Relaxed structures from a DFT study of CCHCHCC adsorbed on Al/Ir-terminated IrAl(110)

They can include metastable forms and reference structures, such as a clean host or a free molecule. Learned potentials proposed many of the starting structures, and made any amorphous part.

A slab (Al32C5H2Ir32), relaxed in rev-vdW-DF2 with the first 32 atoms held:
71
Lattice="10.4141 0 0 -3.4714 9.8185 0 0 0 22.5" pbc="T T F"
Ir 0.868 1.227 6
Al 3.471 1.227 6
Ir 6.075 1.227 6
Al 8.678 1.227 6
Al 0 3.682 6
Ir 2.603 3.682 6
Al 5.207 3.682 6
Ir 7.81 3.682 6
Ir -0.868 6.136 6
Al 1.736 6.136 6
Ir 4.339 6.136 6
Al 6.943 6.136 6
Al -1.736 8.591 6
Ir 0.868 8.591 6
Al 3.471 8.591 6
Ir 6.075 8.591 6
Al 0 0 8.126
Ir 2.603 0 8.126
Al 5.207 0 8.126
Ir 7.81 0 8.126
Ir -0.868 2.455 8.126
Al 1.736 2.455 8.126
Ir 4.339 2.455 8.126
Al 6.943 2.455 8.126
Al -1.736 4.909 8.126
Ir 0.868 4.909 8.126
Al 3.471 4.909 8.126
Ir 6.075 4.909 8.126
Ir -2.603 7.364 8.126
Al 0 7.364 8.126
Ir 2.603 7.364 8.126
Al 5.207 7.364 8.126
Ir 0.879 1.228 10.24
Ir 6.065 1.237 10.192
Ir 2.569 3.702 10.227
Al 5.204 3.697 10.248
Ir 7.807 3.677 10.222
Ir -0.868 6.134 10.24
Ir 4.333 6.144 10.205
Ir 0.853 8.622 10.211
Al 3.458 8.589 10.237
Ir 6.09 8.577 10.21
Al 3.492 1.247 10.267
Al 8.648 1.232 10.272
Al -0.017 3.673 10.268
Al 6.938 6.135 10.296
Al 1.733 6.152 10.284
Al -1.728 8.577 10.26
Al 10.178 0.09 12.35
Ir 4.378 2.517 12.27
Ir 9.429 2.548 12.341
Ir 6.028 4.928 12.293
Ir 2.613 7.397 12.278
Ir -0.898 9.736 12.348
Ir 4.232 9.779 12.266
Al 1.898 2.366 12.443
Ir 0.726 4.851 12.397
Ir -2.538 7.501 12.425
Al 3.431 4.945 12.495
Al 8.553 5.023 12.528
Al 0.077 7.322 12.48
Al 5.149 0.028 12.55
Al 6.916 2.447 12.56
Al 5.208 7.369 12.556
C -2.253 9.127 13.706
C 0.588 3.481 13.79
C 0.515 2.244 14.216
C -2.783 9.676 14.902
C 0.474 1.206 15.178
H -3.108 8.964 15.672
H 0.115 1.48 16.175

A slab (Al32C5H2Ir32), relaxed in rev-vdW-DF2 with the first 32 atoms held:
71
Lattice="10.4141 0 0 -3.4714 9.8185 0 0 0 22.5" pbc="T T F"
Ir 0.868 1.227 6
Al 3.471 1.227 6
Ir 6.075 1.227 6
Al 8.678 1.227 6
Al 0 3.682 6
Ir 2.603 3.682 6
Al 5.207 3.682 6
Ir 7.81 3.682 6
Ir -0.868 6.136 6
Al 1.736 6.136 6
Ir 4.339 6.136 6
Al 6.943 6.136 6
Al -1.736 8.591 6
Ir 0.868 8.591 6
Al 3.471 8.591 6
Ir 6.075 8.591 6
Al 0 0 8.126
Ir 2.603 0 8.126
Al 5.207 0 8.126
Ir 7.81 0 8.126
Ir -0.868 2.455 8.126
Al 1.736 2.455 8.126
Ir 4.339 2.455 8.126
Al 6.943 2.455 8.126
Al -1.736 4.909 8.126
Ir 0.868 4.909 8.126
Al 3.471 4.909 8.126
Ir 6.075 4.909 8.126
Ir -2.603 7.364 8.126
Al 0 7.364 8.126
Ir 2.603 7.364 8.126
Al 5.207 7.364 8.126
Ir 6.045 1.263 10.228
Ir 2.659 3.648 10.228
Ir 7.817 3.676 10.207
Ir -0.9 6.138 10.215
Ir 4.349 6.131 10.201
Al 6.933 6.103 10.24
Ir 6.12 8.562 10.222
Ir 0.915 1.193 10.253
Al 3.472 1.215 10.274
Al 8.679 1.222 10.26
Al 0.009 3.683 10.253
Al 5.233 3.702 10.254
Al 1.736 6.127 10.256
Al -1.725 8.579 10.271
Ir 0.834 8.615 10.253
Al 3.483 8.596 10.251
Ir -0.856 2.464 12.27
Ir 0.9 4.894 12.259
Ir 6.097 4.911 12.278
Ir 2.651 7.346 12.263
Ir 4.353 9.794 12.258
Ir 4.344 2.352 12.406
Ir -2.521 7.365 12.36
Al 10.311 0.063 12.496
Al 6.991 2.435 12.494
Al 1.664 2.514 12.47
Al -1.694 4.902 12.533
Al 3.487 4.928 12.468
Al 0.122 7.271 12.511
Al 5.23 7.364 12.505
Al 1.842 9.738 12.494
Ir -0.843 9.691 12.585
C -2.2 8.634 13.801
C 3.465 1.745 13.977
C 2.677 0.84 14.523
C -2.345 9.028 15.143
C 1.891 0.304 15.539
H 7.385 8.502 15.814
H 1.865 0.739 16.54

A slab (Al32C5H2Ir32), relaxed in rev-vdW-DF2 with the first 32 atoms held:
71
Lattice="10.4141 0 0 -3.4714 9.8185 0 0 0 22.5" pbc="T T F"
Ir 0.868 1.227 6
Al 3.471 1.227 6
Ir 6.075 1.227 6
Al 8.678 1.227 6
Al 0 3.682 6
Ir 2.603 3.682 6
Al 5.207 3.682 6
Ir 7.81 3.682 6
Ir -0.868 6.136 6
Al 1.736 6.136 6
Ir 4.339 6.136 6
Al 6.943 6.136 6
Al -1.736 8.591 6
Ir 0.868 8.591 6
Al 3.471 8.591 6
Ir 6.075 8.591 6
Al 0 0 8.126
Ir 2.603 0 8.126
Al 5.207 0 8.126
Ir 7.81 0 8.126
Ir -0.868 2.455 8.126
Al 1.736 2.455 8.126
Ir 4.339 2.455 8.126
Al 6.943 2.455 8.126
Al -1.736 4.909 8.126
Ir 0.868 4.909 8.126
Al 3.471 4.909 8.126
Ir 6.075 4.909 8.126
Ir -2.603 7.364 8.126
Al 0 7.364 8.126
Ir 2.603 7.364 8.126
Al 5.207 7.364 8.126
Ir 0.832 1.241 10.237
Al 3.46 1.236 10.248
Ir 6.091 1.188 10.243
Ir 2.587 3.69 10.197
Al 5.209 3.684 10.25
Ir 7.832 3.681 10.206
Ir -0.858 6.133 10.198
Ir 4.308 6.141 10.207
Al 6.938 6.141 10.249
Ir 0.897 8.58 10.224
Ir 6.052 8.633 10.245
Al 8.674 1.243 10.274
Al 0.003 3.691 10.27
Al 1.724 6.13 10.264
Al -1.729 8.59 10.252
Al 3.473 8.577 10.269
Ir 2.616 0.007 12.239
Ir 4.303 2.509 12.255
Ir 0.863 4.919 12.284
Ir 6.064 4.92 12.257
Ir -2.577 7.324 12.256
Ir 9.405 2.478 12.364
Ir 2.715 7.371 12.357
Ir 7.767 0.001 12.472
Al 1.723 2.453 12.46
Al 6.836 2.518 12.501
Al 3.474 4.933 12.539
Al 8.656 4.91 12.536
Al 5.302 7.329 12.477
Al 0.014 7.384 12.469
Al 5.06 0.135 12.596
Al -3.291 9.698 12.623
C 2.829 8.846 13.742
C 9.425 1.003 13.791
C 8.393 0.448 14.444
C 3.085 8.985 15.113
C 4.181 9.768 15.499
H 2.451 8.474 15.845
H 7.925 0.138 16.539

A slab (Al32C5H2Ir32), relaxed in rev-vdW-DF2 with the first 32 atoms held:
71
Lattice="10.4141 0 0 -3.4714 9.8185 0 0 0 22.5" pbc="T T F"
Ir 0.868 1.227 6
Al 3.471 1.227 6
Ir 6.075 1.227 6
Al 8.678 1.227 6
Al 0 3.682 6
Ir 2.603 3.682 6
Al 5.207 3.682 6
Ir 7.81 3.682 6
Ir -0.868 6.136 6
Al 1.736 6.136 6
Ir 4.339 6.136 6
Al 6.943 6.136 6
Al -1.736 8.591 6
Ir 0.868 8.591 6
Al 3.471 8.591 6
Ir 6.075 8.591 6
Al 0 0 8.126
Ir 2.603 0 8.126
Al 5.207 0 8.126
Ir 7.81 0 8.126
Ir -0.868 2.455 8.126
Al 1.736 2.455 8.126
Ir 4.339 2.455 8.126
Al 6.943 2.455 8.126
Al -1.736 4.909 8.126
Ir 0.868 4.909 8.126
Al 3.471 4.909 8.126
Ir 6.075 4.909 8.126
Ir -2.603 7.364 8.126
Al 0 7.364 8.126
Ir 2.603 7.364 8.126
Al 5.207 7.364 8.126
Ir 6.069 1.246 10.187
Al 0.004 3.653 10.23
Ir 2.608 3.674 10.204
Ir 7.802 3.689 10.192
Ir -0.888 6.115 10.198
Ir 4.296 6.174 10.233
Ir 0.9 8.579 10.235
Al 3.493 8.614 10.243
Ir 6.093 8.6 10.244
Ir 0.914 1.171 10.276
Al 3.481 1.231 10.274
Al 8.687 1.244 10.264
Al 5.208 3.705 10.261
Al 1.731 6.107 10.274
Al 6.921 6.138 10.258
Al -1.726 8.566 10.281
Ir 7.775 0.034 12.253
Ir -0.863 2.516 12.263
Ir 4.341 2.496 12.277
Ir 0.857 4.812 12.258
Ir 6.077 4.933 12.273
Ir -2.545 7.333 12.344
Al 5.26 0.174 12.447
Al -0.022 7.146 12.389
Ir 2.617 7.388 12.362
Ir -0.814 9.683 12.406
Al 1.753 2.391 12.519
Al 6.965 2.508 12.532
Al 3.477 4.918 12.5
Al 5.226 7.375 12.481
Al 10.219 0.146 12.634
Al 8.649 4.891 12.597
C 1.471 8.14 13.694
C -2.34 9.04 13.682
C 0.29 8.697 14.05
C -1.897 8.629 14.979
C -0.548 8.512 15.204
H -2.626 8.358 15.75
H -0.123 8.143 16.14
